Relaxed structures from a DFT study of an O vacancy near the interface of SiO2 on the polar faces of 4H-SiC

They can include metastable forms and reference structures, such as a clean host or a free molecule. Learned potentials proposed many of the starting structures, and made any amorphous part.

A periodic cell (C182H16O125Si240, charge +2), relaxed in HSE06:
563
Lattice="10.6704 11.089 0 -11.524 11.089 0 -0.8096 0.6209 25.9901" pbc="T T T"
C 4.053 4.644 0.516
C 3.635 15.72 0.511
C -7.93 7.626 0.633
C 3.169 7.637 0.635
C 0.97 5.314 0.728
C -4.944 6.867 0.713
C 6.157 6.867 0.713
C -2.831 9.039 0.712
C 8.281 9.029 0.725
C -3.565 12.141 0.743
C 7.54 12.146 0.734
C -6.608 12.738 0.678
C 4.513 12.719 0.66
C 0.547 16.391 0.737
C 1.882 2.388 0.779
C -1.084 3.065 0.801
C -1.914 6.077 0.816
C 0.181 8.298 0.815
C -5.796 9.826 0.793
C 5.308 9.82 0.796
C -8.784 10.562 0.777
C 2.319 10.57 0.773
C -0.673 11.209 0.782
C 10.424 11.205 0.787
C 1.461 13.473 0.775
C -1.508 14.144 0.803
C -4.494 14.983 0.787
C 6.606 14.986 0.79
C -2.336 17.159 0.812
C -0.242 19.38 0.817
Si 2.75 5.863 1.181
Si 3.203 13.985 1.244
Si 2.327 16.942 1.18
Si -6.223 8.092 1.341
Si 4.878 8.091 1.343
Si -4.068 10.333 1.285
Si 7.038 10.333 1.278
Si -7.907 14 1.258
Si -5.79 16.222 1.302
Si 5.31 16.223 1.305
Si 0.606 3.591 1.393
Si -2.361 4.329 1.401
Si -0.227 6.593 1.446
Si -3.246 7.329 1.358
Si 1.893 8.826 1.353
Si -1.12 9.506 1.386
Si -7.07 11.049 1.377
Si 4.037 11.044 1.376
Si -10.066 11.756 1.398
Si 1.031 11.757 1.397
Si -4.933 13.27 1.362
Si 6.174 13.27 1.362
Si 0.181 14.671 1.401
Si -2.788 15.412 1.398
Si -0.65 17.675 1.447
Si -3.667 18.41 1.362
Si 1.469 19.908 1.356
Si -1.537 20.591 1.395
Si -1.895 12.459 1.512
Si 9.207 12.463 1.505
C 2.751 5.848 3.13
C 2.326 16.933 3.13
C -3.223 7.323 3.24
C -6.221 8.075 3.224
C 4.879 8.075 3.224
C 1.905 8.809 3.238
C -4.065 10.316 3.201
C 7.038 10.316 3.195
C -4.931 13.243 3.246
C 6.169 13.243 3.244
C -7.906 13.993 3.178
C 3.196 13.988 3.168
C -5.796 16.202 3.201
C 5.3 16.203 3.202
C -3.646 18.408 3.241
C 1.48 19.894 3.242
C 0.619 3.615 3.27
C -2.362 4.362 3.271
C -0.222 6.576 3.297
C -1.1 9.525 3.266
C -7.064 11.039 3.254
C 4.036 11.038 3.251
C -10.055 11.76 3.274
C 1.042 11.76 3.272
C -1.923 12.48 3.344
C 9.176 12.482 3.339
C 0.193 14.699 3.275
C -2.788 15.448 3.269
C -0.646 17.661 3.298
C -1.521 20.611 3.271
Si 2.34 4.131 3.827
Si 4.449 6.343 3.825
Si -4.507 8.575 3.84
Si 6.595 8.574 3.835
Si -6.215 14.479 3.848
Si 4.884 14.478 3.846
Si 1.916 15.216 3.825
Si 4.021 17.433 3.827
Si 0.211 1.9 3.924
Si -0.653 4.848 3.896
Si -3.66 5.598 3.858
Si 1.497 7.076 3.853
Si -1.517 7.807 3.891
Si -7.491 9.309 3.872
Si 3.607 9.309 3.867
Si 0.617 10.028 3.883
Si -2.373 10.753 3.905
Si 8.729 10.754 3.901
Si -5.354 11.521 3.869
Si 5.747 11.52 3.863
Si -8.34 12.271 3.865
Si 2.759 12.27 3.861
Si -0.217 12.986 3.928
Si -3.227 13.724 3.896
Si 7.873 13.726 3.893
Si -1.079 15.934 3.898
Si -4.086 16.684 3.857
Si 1.073 18.161 3.856
Si -1.94 18.894 3.893
Si 0.194 21.116 3.888
C 2.345 4.126 5.737
C -3.655 5.597 5.748
C 4.455 6.343 5.728
C 1.495 7.074 5.747
C -4.508 8.567 5.739
C 6.593 8.566 5.734
C -6.21 14.469 5.748
C 4.887 14.47 5.745
C 1.918 15.215 5.736
C -4.081 16.684 5.749
C 4.027 17.433 5.731
C 0.203 1.898 5.798
C -0.653 4.85 5.773
C -1.513 7.808 5.773
C -7.489 9.304 5.766
C 3.609 9.304 5.76
C 0.621 10.03 5.776
C -2.374 10.755 5.784
C 8.728 10.755 5.78
C -5.354 11.507 5.761
C 5.746 11.506 5.754
C -8.338 12.262 5.766
C 2.758 12.263 5.761
C -0.226 12.986 5.801
C -3.227 13.721 5.776
C 7.872 13.722 5.772
C -1.081 15.938 5.776
C 1.069 18.161 5.751
C -1.936 18.896 5.774
C 0.198 21.118 5.78
Si 0.642 3.629 6.378
Si -2.369 4.362 6.369
Si 2.765 5.843 6.377
Si -0.215 6.579 6.365
Si -3.233 7.328 6.36
Si -6.212 8.067 6.371
Si 4.888 8.067 6.361
Si 1.909 8.798 6.382
Si -1.087 9.532 6.397
Si -4.082 10.277 6.397
Si 7.019 10.278 6.388
Si -7.059 11.025 6.393
Si 4.039 11.027 6.383
Si -10.04 11.757 6.404
Si 1.056 11.757 6.4
Si -1.945 12.484 6.386
Si 9.155 12.484 6.381
Si -4.938 13.226 6.38
Si 6.161 13.227 6.372
Si -7.909 13.981 6.386
Si 3.188 13.982 6.384
Si 0.215 14.717 6.381
Si -2.796 15.449 6.374
Si -5.793 16.198 6.356
Si 5.303 16.2 6.358
Si 2.338 16.932 6.383
Si -0.639 17.667 6.371
Si -3.655 18.416 6.357
Si 1.484 19.886 6.391
Si -1.51 20.62 6.397
C -2.364 4.356 8.248
C -0.209 6.58 8.242
C -3.234 7.332 8.237
C -5.794 16.198 8.241
C 5.301 16.199 8.242
C -0.633 17.669 8.248
C -3.654 18.42 8.233
C 0.649 3.626 8.257
C 2.763 5.839 8.276
C -6.209 8.062 8.268
C 4.892 8.063 8.258
C -9.186 8.795 8.283
C 1.91 8.796 8.274
C -1.084 9.535 8.282
C -4.082 10.279 8.291
C 7.02 10.279 8.28
C -7.06 11.018 8.292
C 4.038 11.022 8.28
C -10.04 11.757 8.295
C 1.054 11.758 8.291
C -1.946 12.478 8.26
C 9.155 12.478 8.254
C -4.941 13.215 8.266
C 6.158 13.214 8.255
C -7.906 13.972 8.288
C 3.189 13.974 8.284
C 0.22 14.715 8.261
C -2.792 15.445 8.255
C 2.335 16.928 8.282
C -1.507 20.622 8.283
Si -1.054 3.103 8.84
Si -1.932 6.114 8.816
Si -1.481 14.192 8.846
Si -4.531 14.946 8.836
Si 6.567 14.946 8.828
Si -2.354 17.202 8.821
Si 1.056 5.344 8.899
Si -4.932 6.829 8.884
Si -7.905 7.562 8.916
Si 3.192 7.563 8.896
Si 0.199 8.299 8.889
Si -2.799 9.045 8.899
Si -5.787 9.78 8.923
Si 5.315 9.786 8.901
Si -8.761 10.519 8.917
Si 2.335 10.523 8.902
Si -11.757 11.264 8.903
Si -0.662 11.264 8.903
Si -3.648 12.005 8.915
Si 7.453 12.006 8.904
Si -6.638 12.736 8.939
Si 4.46 12.742 8.928
Si -9.61 13.487 8.919
Si 1.486 13.488 8.919
Si -7.485 15.695 8.909
Si 3.61 15.695 8.914
Si 0.631 16.432 8.91
Si -5.35 17.916 8.868
Si -0.223 19.387 8.901
Si -3.222 20.134 8.894
C -1.041 3.088 10.701
C -1.931 6.116 10.665
C -1.47 14.176 10.709
C -4.541 14.936 10.696
C 6.56 14.933 10.68
C -2.352 17.204 10.671
C 1.055 5.337 10.812
C -4.929 6.823 10.782
C -7.901 7.559 10.825
C 3.2 7.562 10.803
C 0.197 8.29 10.78
C -2.799 9.042 10.796
C -5.786 9.775 10.831
C 5.318 9.785 10.806
C -8.765 10.516 10.809
C 2.334 10.521 10.793
C -11.76 11.27 10.796
C -0.665 11.27 10.798
C -3.645 12.009 10.83
C 7.458 12.008 10.814
C -9.611 13.493 10.827
C 1.484 13.492 10.829
C -7.48 15.694 10.825
C 3.615 15.692 10.824
C 0.63 16.424 10.822
C -5.343 17.912 10.763
C -0.226 19.378 10.795
C -3.223 20.132 10.791
C -6.641 12.731 10.874
C 4.458 12.739 10.858
Si -2.362 4.35 11.08
Si -2.786 15.44 11.089
Si -1.505 1.421 11.441
Si 0.604 3.613 11.44
Si -5.322 5.087 11.382
Si 2.764 5.839 11.426
Si -0.256 6.556 11.38
Si -3.213 7.293 11.375
Si 4.919 8.054 11.399
Si -9.193 8.791 11.424
Si 1.899 8.795 11.386
Si -1.081 9.537 11.385
Si -4.077 10.275 11.438
Si 7.027 10.281 11.421
Si 4.031 11.001 11.45
Si -10.047 11.757 11.403
Si 1.049 11.758 11.398
Si -1.935 12.509 11.448
Si -4.917 13.248 11.45
Si 6.186 13.248 11.433
Si 0.178 14.702 11.449
Si -5.749 16.188 11.376
Si -0.675 17.645 11.396
Si -3.628 18.385 11.369
Si -1.504 20.627 11.388
Si -6.195 8.049 11.463
Si -7.072 10.986 11.486
Si -7.92 13.98 11.488
Si 3.176 13.986 11.491
Si 2.342 16.925 11.453
C -2.354 4.332 12.804
C -2.783 15.421 12.815
C -5.274 5.068 13.267
C -0.28 6.523 13.284
C -3.194 7.259 13.269
C 4.95 8.045 13.331
C -9.212 8.783 13.305
C 1.89 8.788 13.263
C -1.073 9.547 13.259
C -4.079 10.274 13.329
C 7.024 10.279 13.318
C -10.043 11.758 13.262
C 1.056 11.751 13.264
C -5.706 16.189 13.295
C -0.701 17.611 13.305
C -3.609 18.352 13.268
C -1.502 20.64 13.261
C -1.511 1.445 13.42
C 0.563 3.616 13.392
C 2.782 5.852 13.355
C -6.177 8.033 13.41
C -7.074 10.964 13.42
C 4.034 10.978 13.382
C -1.941 12.531 13.433
C -4.905 13.27 13.393
C 6.204 13.255 13.364
C 0.134 14.697 13.405
C 2.361 16.933 13.364
C -7.938 14.003 13.461
C 3.157 14 13.466
Si -0.901 4.784 13.831
Si -3.455 5.428 13.781
Si 4.537 6.318 13.822
Si -1.502 7.801 13.826
Si -1.322 15.873 13.841
Si -3.864 16.529 13.792
Si -1.916 18.897 13.838
Si -2.735 2.874 13.858
Si -6.538 6.274 13.929
Si 1.413 7.074 13.872
Si -4.437 8.513 13.943
Si 6.687 8.525 13.919
Si 3.592 9.208 13.906
Si -10.473 10.036 13.879
Si 0.628 10.028 13.868
Si -2.367 10.761 13.924
Si 8.736 10.77 13.916
Si 2.74 12.225 13.949
Si -3.163 13.964 13.873
Si -6.181 14.507 13.937
Si 4.933 14.486 13.939
Si 1.004 18.149 13.907
Si 0.225 1.862 13.982
Si 2.238 4.17 14.014
Si -5.355 11.512 13.976
Si 5.753 11.521 13.958
Si -8.362 12.22 13.963
Si -0.201 12.944 13.983
Si 1.808 15.276 14.034
Si -7.535 9.187 14.055
C -2.371 4.397 15.122
C -2.796 15.492 15.133
H 1.285 7.163 15.325
H 0.861 18.215 15.361
O -1.56 7.915 15.456
O 3.506 8.781 15.525
O -10.428 10.202 15.524
O 0.719 10.159 15.526
O 8.713 10.503 15.549
O -2.001 19.022 15.47
O 0.417 1.649 15.645
O 1.969 4.442 15.638
O -6.313 6.097 15.567
O -4.12 8.539 15.573
O 6.968 8.544 15.568
O -2.357 10.484 15.553
O -5.463 11.553 15.597
O 5.62 11.565 15.587
O -8.58 12.116 15.593
O 2.544 12.083 15.589
O 5.126 14.659 15.574
O -6.019 14.824 15.567
O 1.486 15.577 15.649
O 4.676 6.329 15.664
O -7.746 8.857 15.676
O 0.007 12.696 15.652
Si -2.623 8.967 16.094
Si -3.051 20.083 16.107
H -2.382 4.437 16.208
Si -10.006 11.623 16.21
Si 1.118 11.588 16.186
H -2.809 15.535 16.219
Si 3.757 7.575 16.533
Si 4.734 15.914 16.504
Si -6.365 15.99 16.581
H -0.775 1.788 17.03
O 2.508 6.694 17.045
H -1.195 12.811 17.021
Si 2.34 5.06 17.079
Si 1.958 16.155 17.086
Si -7.972 8.192 17.155
Si -5.331 11.863 17.161
Si 5.723 11.852 17.154
O 2.057 17.766 17.19
O -4.079 12.868 17.345
O 3.403 15.497 17.322
O 6.897 12.91 17.44
O -7.688 15.616 17.393
O -4.928 5.144 17.723
O -2.378 8.89 17.651
O -6.652 12.625 17.733
O -5.318 16.426 17.701
O -2.807 20.034 17.678
O 4.596 8.09 17.762
O -6.506 8.161 17.847
O 1.269 11.416 17.803
O -9.885 11.468 17.808
O 4.345 12.535 17.764
O -1.161 1.573 17.888
O -5.09 10.445 17.907
O 5.973 10.408 17.864
O -1.493 12.675 17.93
O -8.972 9.072 18.08
O 1.448 4.601 18.323
O 1.123 15.481 18.329
Si -2.921 13.235 18.404
Si 8.141 13.286 18.413
O -2.418 3.82 18.543
Si 5.573 9.043 18.629
O -2.84 14.856 18.56
Si -5.533 9.114 18.718
O -2.612 17.553 18.671
Si -9.633 10.293 18.921
Si -3.132 19.07 18.925
O -2.275 6.536 18.965
Si -2.669 8.108 19.017
Si -7.023 13.333 19.147
O -4.742 19.172 19.062
O -4.263 8.26 19.247
Si 4.011 13.191 19.191
O -8.582 13.738 19.276
Si 5.262 16.09 19.295
Si -5.684 16.151 19.318
Si 1.41 11.459 19.395
O 2.235 13.193 19.443
O -6.089 14.604 19.436
O 4.522 14.644 19.532
Si -2.856 16.176 19.495
Si -2.539 5.058 19.592
O -0.383 21.051 19.6
Si 1.832 3.744 19.672
H -6.348 6.037 19.708
Si 1.314 14.666 19.701
O -3.32 12.501 19.788
O 7.775 12.579 19.822
H -6.731 17.054 19.782
O 4.783 9.465 19.955
O -6.33 9.578 20.024
O -1.756 8.896 20.082
O 0.066 10.97 20.099
O 0.464 3.071 20.196
O -4.057 5.038 20.176
O -8.661 10.686 20.172
O 2.573 10.707 20.203
O -0.066 14.031 20.216
O -4.323 16.341 20.159
O 4.605 12.203 20.292
O -6.628 12.266 20.273
O -2.467 19.635 20.26
Si 4.139 10.711 20.712
Si -7.122 10.796 20.696
O -1.75 15.999 20.653
O -1.473 4.813 20.77
Si -1.414 20.731 20.8
O 2.393 4.709 20.867
O 1.966 15.547 20.893
Si -0.972 9.996 20.952
Si -0.555 3.611 21.35
O 9.262 10.928 21.294
Si 8.289 12.223 21.309
Si -1.059 14.714 21.347
Si -2.988 12.315 21.352
O -2.043 11.019 21.581
O 0.657 17.694 21.743
O -1.503 2.4 21.8
O 1.027 6.751 21.757
O -2.157 13.644 21.778
O -0.611 20.043 22.024
O -0.167 9.129 22.054
Si 1.63 5.302 22.183
O 4.622 10.61 22.23
O -6.684 10.73 22.25
O 6.958 11.996 22.226
O -4.351 12.146 22.192
Si 1.22 16.244 22.195
O 0.396 4.268 22.501
O -0.054 15.256 22.504
Si -0.186 18.671 22.741
Si 0.197 7.717 22.759
Si -5.562 11.548 23.101
Si 5.673 11.515 23.106
O -1.129 6.884 23.23
O -1.516 17.852 23.211
O 2.529 5.548 23.502
O 2.118 16.485 23.502
O 4.772 12.628 23.808
O -6.345 12.652 23.933
O 1.155 7.976 24.037
O 0.777 18.963 24.008
O -2.234 4.489 24.116
O -2.682 15.554 24.129
O -7.461 14.8 24.233
O -6.034 6.014 24.312
O -7.147 8.217 24.285
O 3.942 8.208 24.285
O -4.416 8.25 24.304
O -8.744 10.117 24.348
O -4.929 10.645 24.259
O 0.005 11.264 24.349
O -1.763 13.125 24.334
O 3.773 14.785 24.261
O -6.461 17.092 24.324
O -4.848 19.345 24.301
O -1.338 2.044 24.36
O 2.403 10.152 24.352
O -2.382 10.382 24.375
O 6.183 10.668 24.357
O -11.112 11.244 24.353
O -8.938 12.685 24.402
O 2.199 12.701 24.382
O -2.811 21.471 24.361
Si -1.495 5.92 24.483
Si -1.921 16.968 24.498
Si 3.66 5.194 24.617
Si 3.274 16.245 24.627
Si -5.778 7.527 24.839
Si 5.317 7.523 24.839
Si -8.648 8.567 24.775
Si 2.451 8.595 24.782
Si -3.787 9.682 24.848
Si -7.499 13.319 24.801
Si 3.669 13.288 24.769
Si 7.331 9.667 24.871
Si -9.617 11.323 24.929
Si 1.503 11.346 24.927
Si -1.462 11.636 24.914
Si 9.627 11.637 24.919
Si -2.296 3.149 25.069
Si -2.723 14.213 25.074
O -0.088 5.707 25.3
O 7.012 13.264 25.347
O -0.515 16.759 25.315
O -2.545 6.777 25.374
O -4.068 13.23 25.358
O -2.956 17.865 25.368
H 0.997 3.015 25.675
H -4.843 4.504 25.687
H -0.649 8.872 25.712
H -6.637 10.46 25.691
H 4.462 10.452 25.695
H 0.566 14.103 25.672
H -5.274 15.589 25.683
H -1.074 19.959 25.713
